Relaxed crystal structures

NaSb4Te7 (P-3m1), relaxed in r2SCAN+rVV10:
{"group": "P-3m1", "cell": {"a": 4.238, "c": 24.773}, "sites": [["Na", "1a", 0, 0, 0], ["Sb", "2d", "1/3", "2/3", 0.1584], ["Sb", "2d", "1/3", "2/3", 0.4189], ["Te", "1b", 0, 0, 0.5], ["Te", "2c", 0, 0, 0.2288], ["Te", "2d", "1/3", "2/3", 0.6504], ["Te", "2d", "1/3", "2/3", 0.9175]]}
